Relaxed structures from a DFT study of atomic H adsorbed on Si-terminated C54-TiSi2(111) precovered with 8.8 Si per nm²

They can include metastable forms and reference structures, such as a clean host or a free molecule. Learned potentials proposed many of the starting structures, and made any amorphous part.

A slab (HSi60Ti24), relaxed in rev-vdW-DF2 with the first 30 atoms held:
85
Lattice="11.8869 0 0 -3.2621 11.4608 0 0 0 22.5" pbc="T T F"
Si 0.07 2.651 6
Si 6.014 2.651 6
Si 2.945 6.471 6
Si 8.889 6.471 6
Si -0.123 10.292 6
Si 5.82 10.292 6
Si 3.042 1.896 6.934
Si 8.986 1.896 6.934
Si -0.026 5.716 6.934
Si 5.917 5.716 6.934
Si 2.849 9.536 6.934
Si 8.792 9.536 6.934
Ti 5.072 0.384 7.256
Ti 11.016 0.384 7.256
Ti 2.004 4.204 7.256
Ti 7.947 4.204 7.256
Ti -1.065 8.024 7.256
Ti 4.879 8.024 7.256
Ti -0.968 3.448 8.19
Ti 4.975 3.448 8.19
Ti 1.907 7.269 8.19
Ti 7.85 7.269 8.19
Ti -1.162 11.089 8.19
Ti 4.782 11.089 8.19
Si 1.062 1.936 8.512
Si 7.005 1.936 8.512
Si 3.937 5.757 8.512
Si 9.88 5.757 8.512
Si 0.868 9.577 8.512
Si 6.812 9.577 8.512
Si 4.017 1.182 9.426
Si 9.959 1.183 9.425
Si 0.95 5.002 9.434
Si 6.893 5.004 9.426
Si -2.122 8.826 9.427
Si 3.82 8.829 9.427
Si 2.918 3.439 9.706
Si 8.855 3.441 9.699
Si -0.16 7.265 9.691
Si 5.789 7.258 9.7
Si 2.721 11.083 9.703
Si 8.665 11.081 9.699
Si -0.038 2.648 10.681
Si 5.904 2.651 10.686
Si 2.844 6.473 10.719
Si 8.777 6.474 10.681
Si -0.231 10.296 10.682
Si 5.712 10.298 10.677
Ti 2.027 1.163 10.988
Ti 7.967 1.158 10.984
Ti -1.054 4.967 10.982
Ti 4.901 4.97 10.985
Ti 1.836 8.797 11.006
Ti 7.773 8.8 10.989
Ti 4.934 0.385 11.935
Ti 10.872 0.377 11.923
Ti 7.815 4.21 11.935
Ti -1.221 8.038 11.925
Ti 4.753 8.04 11.923
Ti 1.857 4.203 11.962
Si 0.789 6.573 12.117
Si 3.927 2.744 12.186
Si 9.868 2.727 12.16
Si 6.799 6.563 12.178
Si -2.216 10.391 12.174
Si 3.737 10.396 12.17
Si 0.958 1.879 13.195
Si 6.908 1.88 13.198
Si 9.797 5.745 13.198
Si 3.988 5.795 13.223
Si 0.751 9.534 13.188
Si 6.71 9.543 13.196
Si -0.248 4.207 13.517
Si 2.87 0.419 13.565
Si 8.821 0.429 13.564
Si 5.756 4.208 13.566
Si 2.699 8.103 13.561
Si 8.61 8.068 13.574
Si 1.814 5.769 14.17
Si 10.753 1.953 14.341
Si 7.693 5.778 14.341
Si -1.34 9.608 14.346
Si 4.615 9.613 14.344
Si 4.818 1.952 14.357
H 1.715 5.722 15.664

A slab (HSi60Ti24), relaxed in rev-vdW-DF2 with the first 30 atoms held:
85
Lattice="11.8869 0 0 -3.2621 11.4608 0 0 0 22.5" pbc="T T F"
Si 0.07 2.651 6
Si 6.014 2.651 6
Si 2.945 6.471 6
Si 8.889 6.471 6
Si -0.123 10.292 6
Si 5.82 10.292 6
Si 3.042 1.896 6.934
Si 8.986 1.896 6.934
Si -0.026 5.716 6.934
Si 5.917 5.716 6.934
Si 2.849 9.536 6.934
Si 8.792 9.536 6.934
Ti 5.072 0.384 7.256
Ti 11.016 0.384 7.256
Ti 2.004 4.204 7.256
Ti 7.947 4.204 7.256
Ti -1.065 8.024 7.256
Ti 4.879 8.024 7.256
Ti -0.968 3.448 8.19
Ti 4.975 3.448 8.19
Ti 1.907 7.269 8.19
Ti 7.85 7.269 8.19
Ti -1.162 11.089 8.19
Ti 4.782 11.089 8.19
Si 1.062 1.936 8.512
Si 7.005 1.936 8.512
Si 3.937 5.757 8.512
Si 9.88 5.757 8.512
Si 0.868 9.577 8.512
Si 6.812 9.577 8.512
Si 4.021 1.185 9.424
Si 9.96 1.183 9.427
Si 0.946 5.008 9.426
Si 6.892 5.002 9.429
Si -2.128 8.824 9.424
Si 3.822 8.82 9.426
Si 2.919 3.447 9.703
Si 8.852 3.438 9.706
Si -0.157 7.266 9.7
Si 5.79 7.262 9.708
Si 2.718 11.073 9.695
Si 8.664 11.086 9.706
Si 0.004 2.667 10.658
Si 5.903 2.655 10.677
Si 2.836 6.477 10.683
Si 8.775 6.475 10.681
Si -0.238 10.289 10.681
Si 5.711 10.291 10.682
Ti 7.961 1.147 10.971
Ti 2.038 1.154 10.984
Ti -1.047 4.971 10.999
Ti 4.894 4.978 10.999
Ti 1.829 8.799 10.989
Ti 7.77 8.803 10.993
Ti 4.921 0.372 11.917
Ti 10.87 0.406 11.944
Ti 1.872 4.21 11.932
Ti -1.207 8.034 11.93
Ti 4.737 8.023 11.937
Ti 7.828 4.192 11.96
Si 3.929 2.739 12.178
Si 9.874 2.751 12.161
Si 6.797 6.55 12.194
Si 0.851 6.567 12.167
Si -2.217 10.391 12.176
Si 3.728 10.382 12.167
Si 1.009 1.896 13.19
Si 6.862 1.86 13.173
Si 3.828 5.705 13.213
Si 9.78 5.777 13.187
Si 0.758 9.53 13.198
Si 6.702 9.553 13.192
H 8.776 3.329 13.306
Si 8.792 0.425 13.545
Si -0.214 4.2 13.533
Si 2.88 0.411 13.561
Si 5.741 4.245 13.58
Si 2.672 8.069 13.573
Si 8.611 8.091 13.556
Si 1.707 5.778 14.329
Si 4.607 9.613 14.348
Si 10.836 1.916 14.368
Si 4.796 1.959 14.352
Si 7.684 5.821 14.38
Si -1.337 9.608 14.351
